Relaxed structures from a DFT study of these cases:
- a 2-atom Bi cluster on W(110)
- a single Bi adatom on W(110)
- a 3-atom Bi cluster on W(110)
- a 4-atom Bi cluster on W(110)
- a 5-atom Bi cluster on W(110)
- a 6-atom Bi cluster on W(110)

They can include metastable forms and reference structures, such as a clean host or a free molecule. Learned potentials proposed many of the starting structures, and made any amorphous part.

A slab (Bi5W96), relaxed in PBEsol with the first 48 atoms held:
101
Lattice="10.9275 -7.7269 0 7.285 10.3025 0 0 0 25.1433" pbc="T T F"
W 7.285 -5.151 1.995
W 10.017 -5.151 1.995
W 3.643 -2.575 1.995
W 6.375 -2.575 1.995
W 9.106 -2.575 1.995
W 11.838 -2.575 1.995
W 0 0 1.995
W 2.732 0 1.995
W 5.464 0 1.995
W 8.195 0 1.995
W 10.927 0 1.995
W 13.659 0 1.995
W 1.821 2.575 1.995
W 4.553 2.575 1.995
W 7.285 2.575 1.995
W 10.017 2.575 1.995
W 12.749 2.575 1.995
W 15.481 2.575 1.995
W 3.643 5.151 1.995
W 6.375 5.151 1.995
W 9.106 5.151 1.995
W 11.838 5.151 1.995
W 5.464 7.727 1.995
W 8.195 7.727 1.995
W 9.106 -6.439 4.227
W 5.464 -3.863 4.227
W 8.195 -3.863 4.227
W 10.927 -3.863 4.227
W 1.821 -1.288 4.227
W 4.553 -1.288 4.227
W 7.285 -1.288 4.227
W 10.017 -1.288 4.227
W 12.749 -1.288 4.227
W 0.911 1.288 4.227
W 3.643 1.288 4.227
W 6.375 1.288 4.227
W 9.106 1.288 4.227
W 11.838 1.288 4.227
W 14.57 1.288 4.227
W 2.732 3.863 4.227
W 5.464 3.863 4.227
W 8.195 3.863 4.227
W 10.927 3.863 4.227
W 13.659 3.863 4.227
W 4.553 6.439 4.227
W 7.285 6.44 4.227
W 10.017 6.44 4.227
W 6.375 9.015 4.227
W 14.573 -2.558 6.432
W 10.032 2.583 6.444
W 12.757 2.593 6.424
W 15.474 2.561 6.425
W 18.201 2.573 6.448
W 10.918 7.714 6.431
W 7.295 -5.154 6.463
W 12.745 -5.153 6.478
W 10.025 -5.147 6.477
W 6.363 -2.586 6.452
W 9.096 -2.579 6.48
W 11.838 -2.57 6.464
W 2.726 0.001 6.475
W 5.469 0.003 6.488
W 8.195 -0.002 6.498
W 10.917 -0.002 6.475
W 13.651 0.007 6.458
W 4.561 2.578 6.477
W 7.305 2.57 6.463
W 6.377 5.148 6.458
W 9.102 5.151 6.454
W 11.838 5.154 6.452
W 5.467 7.721 6.452
W 8.192 7.725 6.456
W 13.695 -3.794 8.62
W 4.502 -1.358 8.621
W 12.756 -1.28 8.64
W 15.469 -1.289 8.596
W 14.586 1.289 8.594
W 11.878 1.37 8.612
W 16.355 3.786 8.614
W 5.485 3.873 8.612
W 8.198 3.868 8.61
W 10.921 3.882 8.596
W 13.648 3.858 8.596
W 7.285 6.436 8.618
W 10.013 6.449 8.596
W 12.76 6.419 8.601
W 6.383 8.998 8.6
W 9.084 9.007 8.612
W 8.189 -3.871 8.66
W 10.971 -3.811 8.684
W 7.238 -1.365 8.688
W 9.983 -1.33 8.695
W 0.874 1.224 8.677
W 3.636 1.296 8.691
W 6.407 1.345 8.693
W 9.155 1.356 8.688
Bi 9.79 -5.197 10.943
Bi 8.179 0.004 11.016
Bi 11.371 -0.032 10.95
Bi 4.972 0.099 10.978
Bi 2.12 2.542 10.968

A slab (Bi6W96), relaxed in r2SCAN+rVV10 with the first 48 atoms held:
102
Lattice="10.9521 -7.7443 0 7.3014 10.3257 0 0 0 25.2" pbc="T T F"
W 7.301 -5.163 2
W 10.039 -5.163 2
W 3.651 -2.581 2
W 6.389 -2.581 2
W 9.127 -2.581 2
W 11.865 -2.581 2
W 0 0 2
W 2.738 0 2
W 5.476 0 2
W 8.214 0 2
W 10.952 0 2
W 13.69 0 2
W 1.825 2.581 2
W 4.563 2.581 2
W 7.301 2.581 2
W 10.039 2.581 2
W 12.778 2.581 2
W 15.516 2.581 2
W 3.651 5.163 2
W 6.389 5.163 2
W 9.127 5.163 2
W 11.865 5.163 2
W 5.476 7.744 2
W 8.214 7.744 2
W 9.127 -6.454 4.236
W 5.476 -3.872 4.236
W 8.214 -3.872 4.236
W 10.952 -3.872 4.236
W 1.825 -1.291 4.236
W 4.563 -1.291 4.236
W 7.301 -1.291 4.236
W 10.039 -1.291 4.236
W 12.778 -1.291 4.236
W 0.913 1.291 4.236
W 3.651 1.291 4.236
W 6.389 1.291 4.236
W 9.127 1.291 4.236
W 11.865 1.291 4.236
W 14.603 1.291 4.236
W 2.738 3.872 4.236
W 5.476 3.872 4.236
W 8.214 3.872 4.236
W 10.952 3.872 4.236
W 13.69 3.872 4.236
W 4.563 6.454 4.236
W 7.301 6.454 4.236
W 10.039 6.454 4.236
W 6.389 9.035 4.236
W 10.944 -7.739 6.424
W 3.658 -2.587 6.424
W 7.301 -5.163 6.463
W 10.037 -5.157 6.481
W 6.395 -2.582 6.481
W 9.131 -2.575 6.484
W 11.869 -2.582 6.5
W 2.737 -0.002 6.474
W 5.475 -0.002 6.471
W 8.212 0.003 6.5
W 10.952 0 6.486
W 13.692 -0.003 6.5
W 1.824 2.58 6.471
W 4.559 2.575 6.484
W 7.297 2.585 6.46
W 10.036 2.582 6.5
W 12.773 2.575 6.484
W 15.509 2.582 6.481
W 3.655 5.16 6.46
W 6.394 5.17 6.484
W 9.128 5.164 6.471
W 11.867 5.157 6.481
W 5.477 7.746 6.471
W 8.215 7.746 6.474
W 11.806 -6.52 8.619
W 9.102 -6.436 8.643
W 5.501 -3.89 8.643
W 8.217 -3.868 8.633
W 4.52 -1.369 8.619
W 1.825 -1.291 8.614
W 10.034 -1.299 8.639
W 11.871 1.299 8.64
W 17.384 1.369 8.619
W 13.687 3.868 8.633
W 10.098 6.52 8.619
W 10.931 -3.883 8.709
W 7.298 -1.314 8.709
W 12.767 -1.283 8.696
W 3.622 1.249 8.737
W 6.372 1.29 8.652
W 9.137 1.283 8.696
W 14.606 1.314 8.709
W 2.743 3.856 8.652
W 5.476 3.872 8.705
W 8.209 3.888 8.652
W 10.973 3.883 8.709
W 4.58 6.454 8.652
W 7.331 6.495 8.736
Bi 5.344 -0.11 10.963
Bi 1.767 2.42 10.963
Bi 7.06 2.752 11.04
Bi 3.892 4.992 11.04
Bi 9.185 5.324 10.964
Bi 5.609 7.853 10.964

A slab (Bi6W96), relaxed in r2SCAN+rVV10 with the first 48 atoms held:
102
Lattice="10.9521 -7.7443 0 7.3014 10.3257 0 0 0 25.2" pbc="T T F"
W 7.301 -5.163 2
W 10.039 -5.163 2
W 3.651 -2.581 2
W 6.389 -2.581 2
W 9.127 -2.581 2
W 11.865 -2.581 2
W 0 0 2
W 2.738 0 2
W 5.476 0 2
W 8.214 0 2
W 10.952 0 2
W 13.69 0 2
W 1.825 2.581 2
W 4.563 2.581 2
W 7.301 2.581 2
W 10.039 2.581 2
W 12.778 2.581 2
W 15.516 2.581 2
W 3.651 5.163 2
W 6.389 5.163 2
W 9.127 5.163 2
W 11.865 5.163 2
W 5.476 7.744 2
W 8.214 7.744 2
W 9.127 -6.454 4.236
W 5.476 -3.872 4.236
W 8.214 -3.872 4.236
W 10.952 -3.872 4.236
W 1.825 -1.291 4.236
W 4.563 -1.291 4.236
W 7.301 -1.291 4.236
W 10.039 -1.291 4.236
W 12.778 -1.291 4.236
W 0.913 1.291 4.236
W 3.651 1.291 4.236
W 6.389 1.291 4.236
W 9.127 1.291 4.236
W 11.865 1.291 4.236
W 14.603 1.291 4.236
W 2.738 3.872 4.236
W 5.476 3.872 4.236
W 8.214 3.872 4.236
W 10.952 3.872 4.236
W 13.69 3.872 4.236
W 4.563 6.454 4.236
W 7.301 6.454 4.236
W 10.039 6.454 4.236
W 6.389 9.035 4.236
W 4.568 2.599 6.44
W 7.294 2.569 6.443
W 7.295 -5.154 6.489
W 10.04 -5.16 6.479
W 3.661 -2.577 6.5
W 6.386 -2.562 6.486
W 9.129 -2.567 6.456
W 11.856 -2.595 6.451
W 14.596 -2.571 6.48
W 2.736 -0.006 6.491
W 5.47 0.014 6.46
W 8.217 -0.002 6.467
W 10.962 -0.002 6.481
W 13.691 0.002 6.488
W 1.825 2.577 6.477
W 10.036 2.568 6.474
W 12.769 2.585 6.493
W 15.515 2.589 6.452
W 9.128 5.148 6.468
W 6.383 5.164 6.479
W 11.861 5.167 6.519
W 5.478 7.741 6.481
W 8.225 7.724 6.478
W 7.313 10.314 6.483
W 10.965 -3.887 8.635
W 13.675 -3.873 8.627
W 8.229 -3.803 8.647
W 7.292 -1.272 8.63
W 10.031 -1.298 8.614
W 6.403 1.305 8.595
W 9.154 1.275 8.623
W 3.711 1.358 8.631
W 14.658 1.351 8.647
W 8.172 3.807 8.62
W 16.454 3.826 8.648
W 5.446 3.882 8.616
W 6.408 9.015 8.624
W 11.85 -6.458 8.692
W 12.718 -1.361 8.656
W 4.599 -1.224 8.709
W 11.87 1.284 8.701
W 10.93 3.813 8.725
W 13.707 3.872 8.696
W 7.267 6.445 8.673
W 4.568 6.451 8.703
W 10.017 6.46 8.699
W 9.094 8.982 8.715
W 5.492 -3.819 8.763
Bi 13.679 -0.01 10.9
Bi 8.189 -5.291 11.031
Bi 2.629 0.336 10.975
Bi 8.831 5.036 10.988
Bi 3.84 -2.673 11.088
Bi 12.335 4.574 11.125

A slab (Bi6W96), relaxed in r2SCAN+rVV10 with the first 48 atoms held:
102
Lattice="10.9521 -7.7443 0 7.3014 10.3257 0 0 0 25.2" pbc="T T F"
W 7.301 -5.163 2
W 10.039 -5.163 2
W 3.651 -2.581 2
W 6.389 -2.581 2
W 9.127 -2.581 2
W 11.865 -2.581 2
W 0 0 2
W 2.738 0 2
W 5.476 0 2
W 8.214 0 2
W 10.952 0 2
W 13.69 0 2
W 1.825 2.581 2
W 4.563 2.581 2
W 7.301 2.581 2
W 10.039 2.581 2
W 12.778 2.581 2
W 15.516 2.581 2
W 3.651 5.163 2
W 6.389 5.163 2
W 9.127 5.163 2
W 11.865 5.163 2
W 5.476 7.744 2
W 8.214 7.744 2
W 9.127 -6.454 4.236
W 5.476 -3.872 4.236
W 8.214 -3.872 4.236
W 10.952 -3.872 4.236
W 1.825 -1.291 4.236
W 4.563 -1.291 4.236
W 7.301 -1.291 4.236
W 10.039 -1.291 4.236
W 12.778 -1.291 4.236
W 0.913 1.291 4.236
W 3.651 1.291 4.236
W 6.389 1.291 4.236
W 9.127 1.291 4.236
W 11.865 1.291 4.236
W 14.603 1.291 4.236
W 2.738 3.872 4.236
W 5.476 3.872 4.236
W 8.214 3.872 4.236
W 10.952 3.872 4.236
W 13.69 3.872 4.236
W 4.563 6.454 4.236
W 7.301 6.454 4.236
W 10.039 6.454 4.236
W 6.389 9.035 4.236
W 11.866 -2.565 6.444
W 4.58 2.584 6.447
W 3.639 5.147 6.434
W 10.961 -7.729 6.51
W 7.314 -5.16 6.479
W 10.045 -5.17 6.489
W 3.643 -2.562 6.485
W 6.384 -2.58 6.476
W 9.131 -2.579 6.482
W 2.728 0.008 6.488
W 5.475 0.003 6.485
W 8.213 -0.005 6.471
W 10.948 0.006 6.477
W 13.69 -0.009 6.468
W 1.83 2.586 6.474
W 7.311 2.576 6.474
W 10.044 2.581 6.467
W 12.784 2.571 6.481
W 15.523 2.574 6.503
W 6.383 5.155 6.463
W 9.12 5.16 6.474
W 11.864 5.168 6.467
W 5.471 7.732 6.464
W 8.203 7.744 6.493
W 5.47 -3.857 8.633
W 11.007 -3.816 8.626
W 7.292 -1.294 8.634
W 12.759 -1.282 8.607
W 6.408 1.275 8.648
W 9.134 1.287 8.629
W 3.69 1.354 8.634
W 5.496 3.847 8.604
W 2.757 3.894 8.596
W 8.225 3.861 8.642
W 10.952 3.87 8.638
W 4.53 6.398 8.614
W 8.192 -3.863 8.679
W 4.572 -1.288 8.689
W 10.02 -1.278 8.652
W 14.576 1.231 8.708
W 11.863 1.295 8.655
W 13.661 3.914 8.659
W 7.276 6.397 8.696
W 10.065 6.416 8.664
W 6.388 9.018 8.696
W 9.112 9.012 8.742
W 11.892 -6.409 8.766
W 16.405 3.868 8.762
Bi 9.915 -4.533 11.036
Bi 2.978 0.171 11.021
Bi 5.4 7.402 11.025
Bi 14.463 2.841 11.081
Bi 8.81 7.109 11.072
Bi 17.887 2.646 11.16

A slab (Bi6W96), relaxed in RPBE with the first 48 atoms held:
102
Lattice="11.0765 -7.8323 0 7.3843 10.443 0 0 0 25.4863" pbc="T T F"
W 7.384 -5.222 2.023
W 10.153 -5.222 2.023
W 3.692 -2.61 2.023
W 6.462 -2.61 2.023
W 9.231 -2.61 2.023
W 12 -2.61 2.023
W 0 0 2.023
W 2.769 0 2.023
W 5.538 0 2.023
W 8.307 0 2.023
W 11.076 0 2.023
W 13.846 0 2.023
W 1.846 2.61 2.023
W 4.615 2.61 2.023
W 7.384 2.61 2.023
W 10.153 2.61 2.023
W 12.923 2.61 2.023
W 15.692 2.61 2.023
W 3.693 5.222 2.023
W 6.462 5.222 2.023
W 9.231 5.222 2.023
W 12 5.222 2.023
W 5.538 7.832 2.023
W 8.307 7.832 2.023
W 9.231 -6.527 4.284
W 5.538 -3.916 4.284
W 8.307 -3.916 4.284
W 11.076 -3.916 4.284
W 1.846 -1.306 4.284
W 4.615 -1.306 4.284
W 7.384 -1.306 4.284
W 10.153 -1.306 4.284
W 12.923 -1.306 4.284
W 0.923 1.306 4.284
W 3.692 1.306 4.284
W 6.462 1.306 4.284
W 9.231 1.306 4.284
W 12 1.306 4.284
W 14.769 1.306 4.284
W 2.769 3.916 4.284
W 5.538 3.916 4.284
W 8.307 3.916 4.284
W 11.076 3.916 4.284
W 13.846 3.916 4.284
W 4.615 6.527 4.284
W 7.384 6.527 4.284
W 10.153 6.527 4.284
W 6.462 9.138 4.284
W 11.07 -7.827 6.493
W 7.384 -5.221 6.537
W 3.699 -2.616 6.493
W 2.768 -0.001 6.548
W 5.536 0 6.544
W 1.846 2.609 6.544
W 7.378 2.615 6.532
W 3.699 5.217 6.532
W 9.23 5.223 6.544
W 5.54 7.833 6.544
W 8.308 7.834 6.548
W 10.152 -5.216 6.554
W 6.467 -2.611 6.554
W 9.235 -2.604 6.558
W 12.005 -2.613 6.573
W 8.303 0.005 6.573
W 11.076 0 6.56
W 13.849 -0.005 6.573
W 4.61 2.604 6.561
W 10.148 2.613 6.573
W 12.918 2.604 6.558
W 15.686 2.61 6.554
W 6.466 5.229 6.561
W 12.001 5.216 6.553
W 11.943 -6.593 8.711
W 9.208 -6.511 8.733
W 5.561 -3.932 8.733
W 8.31 -3.913 8.724
W 4.571 -1.381 8.711
W 1.846 -1.305 8.707
W 10.148 -1.313 8.733
W 12.005 1.313 8.733
W 17.582 1.381 8.712
W 13.843 3.913 8.724
W 10.21 6.594 8.712
W 11.054 -3.925 8.796
W 7.383 -1.33 8.796
W 12.911 -1.297 8.784
W 3.662 1.263 8.833
W 6.443 1.306 8.752
W 9.242 1.297 8.784
W 14.769 1.33 8.797
W 2.776 3.899 8.752
W 5.538 3.916 8.806
W 8.301 3.933 8.752
W 11.099 3.925 8.796
W 4.633 6.526 8.752
W 7.414 6.569 8.832
Bi 5.411 -0.131 11.103
Bi 1.765 2.447 11.103
Bi 9.311 5.385 11.102
Bi 5.665 7.963 11.102
Bi 7.147 2.779 11.181
Bi 3.929 5.054 11.181

A slab (Bi6W96), relaxed in PBEsol with the first 48 atoms held:
102
Lattice="10.9275 -7.7269 0 7.285 10.3025 0 0 0 25.1433" pbc="T T F"
W 7.285 -5.151 1.995
W 10.017 -5.151 1.995
W 3.643 -2.575 1.995
W 6.375 -2.575 1.995
W 9.106 -2.575 1.995
W 11.838 -2.575 1.995
W 0 0 1.995
W 2.732 0 1.995
W 5.464 0 1.995
W 8.195 0 1.995
W 10.927 0 1.995
W 13.659 0 1.995
W 1.821 2.575 1.995
W 4.553 2.575 1.995
W 7.285 2.575 1.995
W 10.017 2.575 1.995
W 12.749 2.575 1.995
W 15.481 2.575 1.995
W 3.643 5.151 1.995
W 6.375 5.151 1.995
W 9.106 5.151 1.995
W 11.838 5.151 1.995
W 5.464 7.727 1.995
W 8.195 7.727 1.995
W 9.106 -6.439 4.227
W 5.464 -3.863 4.227
W 8.195 -3.863 4.227
W 10.927 -3.863 4.227
W 1.821 -1.288 4.227
W 4.553 -1.288 4.227
W 7.285 -1.288 4.227
W 10.017 -1.288 4.227
W 12.749 -1.288 4.227
W 0.911 1.288 4.227
W 3.643 1.288 4.227
W 6.375 1.288 4.227
W 9.106 1.288 4.227
W 11.838 1.288 4.227
W 14.57 1.288 4.227
W 2.732 3.863 4.227
W 5.464 3.863 4.227
W 8.195 3.863 4.227
W 10.927 3.863 4.227
W 13.659 3.863 4.227
W 4.553 6.439 4.227
W 7.285 6.44 4.227
W 10.017 6.44 4.227
W 6.375 9.015 4.227
W 10.921 -7.722 6.404
W 7.285 -5.151 6.447
W 3.649 -2.58 6.404
W 7.28 2.579 6.436
W 3.647 5.148 6.436
W 10.014 -5.146 6.463
W 6.38 -2.576 6.464
W 9.111 -2.569 6.469
W 11.842 -2.576 6.482
W 2.73 -0.002 6.458
W 5.462 -0.002 6.451
W 8.193 0.003 6.482
W 10.927 0 6.471
W 13.662 -0.003 6.482
W 1.82 2.574 6.451
W 4.548 2.569 6.468
W 10.013 2.577 6.482
W 12.744 2.569 6.469
W 15.475 2.576 6.464
W 11.84 5.146 6.463
W 6.379 5.158 6.468
W 9.108 5.153 6.45
W 5.465 7.729 6.451
W 8.197 7.729 6.459
W 11.784 -6.502 8.591
W 9.084 -6.423 8.619
W 5.486 -3.879 8.619
W 8.198 -3.86 8.609
W 4.512 -1.36 8.591
W 1.821 -1.288 8.599
W 10.011 -1.296 8.619
W 6.361 1.291 8.622
W 11.844 1.296 8.619
W 17.343 1.36 8.591
W 2.739 3.852 8.622
W 8.188 3.875 8.621
W 13.657 3.86 8.609
W 4.566 6.436 8.621
W 10.071 6.502 8.591
W 10.907 -3.873 8.681
W 7.283 -1.31 8.681
W 12.737 -1.28 8.671
W 3.615 1.249 8.709
W 9.118 1.28 8.671
W 14.572 1.311 8.681
W 5.464 3.863 8.682
W 10.948 3.873 8.681
W 7.312 6.478 8.709
Bi 5.338 -0.099 10.932
Bi 1.77 2.423 10.932
Bi 9.158 5.303 10.932
Bi 5.59 7.826 10.932
Bi 7.039 2.75 11.011
Bi 3.888 4.978 11.011
